Relaxed structures from a DFT study of Zr on Al's site in In3AlAs4 (P-43m)

They can include metastable forms and reference structures, such as a clean host or a free molecule. Learned potentials proposed many of the starting structures, and made any amorphous part.

A periodic cell (Al5As24In18Zr, charge -1, net moment 2 μB), relaxed in DD-RSH-CAM:
48
Lattice="-5.9727 -5.9727 5.9727 -5.9727 5.9727 5.9727 -5.9727 0 -11.9455" pbc="T T T"
Zr -5.979 0.001 -11.937
As -10.423 4.45 -7.491
As -7.37 1.403 -7.441
In -8.926 -2.943 -5.96
Al -5.951 0.002 -6.005
In -8.919 2.938 -6.01
As -4.559 1.448 -4.578
As -10.416 -4.446 -4.452
As -7.367 -1.391 -4.545
As -10.515 1.434 -4.548
In -5.975 -2.975 -2.981
In -11.913 -2.94 -2.961
In -14.891 -0.019 -3.009
In -8.964 0.008 -3
In -3.018 0.022 -3.022
In -11.965 2.944 -2.952
As -10.515 -1.378 -1.395
As -4.533 -1.436 -1.438
As -13.382 1.406 -1.391
As -7.401 1.438 -1.448
As -10.5 4.531 -1.441
In -8.962 -2.966 -0.005
Al -11.957 0.006 0.045
Al -5.966 0.006 -0.042
In -8.962 2.978 -0.003
As -13.386 -1.442 1.438
As -7.407 -1.384 1.393
As -10.519 1.438 1.448
As -4.537 1.408 1.389
As -7.421 4.527 1.437
In -11.944 -2.976 2.979
In -6.001 -2.94 2.956
In -14.895 0.021 3.018
In -8.954 0.007 2.995
In -3.028 -0.019 3.005
In -5.949 2.95 2.951
As -7.496 -4.449 4.45
As -10.555 -1.386 4.541
As -7.402 1.435 4.543
As -4.567 -1.427 4.563
As -13.359 1.448 4.576
In -8.995 -2.946 5.946
Al -11.971 0.002 6.006
Al -5.977 0.007 5.975
In -9.005 2.934 5.999
As -7.385 -1.434 7.381
As -10.548 1.402 7.438
As -7.506 4.433 7.498

A periodic cell (Al5As24In18Zr, charge -3), relaxed in DD-RSH-CAM:
48
Lattice="-5.9727 -5.9727 5.9727 -5.9727 5.9727 5.9727 -5.9727 0 -11.9455" pbc="T T T"
In -8.926 -0.088 -8.978
As -7.421 1.33 -7.32
As -10.586 4.595 -7.286
In -8.845 -2.782 -6.092
In -8.881 3.039 -6.015
Al -5.882 0.043 -5.907
Al -11.94 0.081 -5.947
Zr -11.355 -5.399 -5.475
As -7.325 -1.331 -4.506
As -10.463 1.483 -4.539
As -13.188 4.647 -4.546
As -9.842 -3.884 -3.97
In -12.464 -3.489 -3.531
In -12.014 2.932 -2.954
In -5.939 2.916 -2.972
In -6.115 -3.071 -2.901
In -9.078 -0.105 -2.931
In -2.948 0.013 -2.935
As -10.773 -1.573 -1.573
As -4.562 -1.455 -1.429
As -13.397 1.378 -1.368
As -7.421 1.378 -1.43
As -10.554 4.426 -1.291
In -8.969 -2.938 -0.207
Al -11.848 -0.024 0.004
Al -5.936 0.021 0.016
In -8.878 2.98 0.072
As -10.385 -4.494 1.416
As -13.255 -1.463 1.448
As -7.439 -1.411 1.379
As -4.454 1.453 1.402
As -10.518 1.474 1.482
As -7.327 4.579 1.464
In -15.452 -0.51 2.522
In -6.084 -3.015 2.966
In -8.983 -0.006 3
In -5.886 2.995 3.003
As -13.566 1.219 4.429
As -4.637 -1.394 4.5
As -7.405 1.472 4.542
As -7.323 -4.606 4.635
As -10.582 -1.392 4.56
In -8.912 -2.924 5.878
Al -11.988 0.125 5.953
In -8.866 3.104 6.04
As -7.481 -1.278 7.379
As -10.5 1.502 7.399
In -9.056 0.005 9.019

A periodic cell (Al5As24In18Zr, charge -2, net moment 1 μB), relaxed in DD-RSH-CAM:
48
Lattice="-5.9727 -5.9727 5.9727 -5.9727 5.9727 5.9727 -5.9727 0 -11.9455" pbc="T T T"
As -7.333 1.362 -7.477
As -10.445 4.487 -7.373
In -8.847 -2.777 -6.027
Al -5.884 0.041 -5.964
Al -11.914 0.064 -5.951
In -8.806 2.953 -6.017
Zr -11.639 -5.775 -5.661
As -7.287 -1.337 -4.51
As -10.489 1.501 -4.531
As -13.338 4.466 -4.474
As -10.229 -4.053 -4.273
In -8.978 -0.003 -3.003
In -3.008 0.009 -3.015
In -6.089 -3.054 -2.863
In -11.993 -2.795 -2.888
In -11.996 2.915 -2.838
As -4.552 -1.434 -1.435
As -7.389 1.419 -1.425
As -10.488 -1.345 -1.321
As -13.445 1.352 -1.336
As -10.496 4.477 -1.312
In -8.835 -3.04 -0.116
Al -5.949 0.01 -0.001
Al -11.919 0.039 0.106
In -8.888 2.979 0.066
As -10.455 -4.475 1.396
As -7.405 -1.403 1.406
As -4.525 1.464 1.396
As -7.343 4.583 1.444
As -13.271 -1.46 1.48
As -10.514 1.5 1.508
In -15.651 -0.649 2.298
In -2.994 -0.023 2.919
In -11.882 -2.997 3.036
In -6.035 -2.985 2.996
In -8.975 -0.004 2.992
In -5.934 3.003 3.002
As -13.596 1.194 4.335
As -7.401 -4.589 4.548
As -4.571 -1.369 4.507
As -7.402 1.447 4.544
As -10.534 -1.374 4.599
In -8.928 -2.968 5.918
Al -12.037 0.128 5.911
In -8.958 3.008 6.002
As -7.421 -1.356 7.384
As -10.559 1.454 7.397
In -9.022 -0.003 8.944
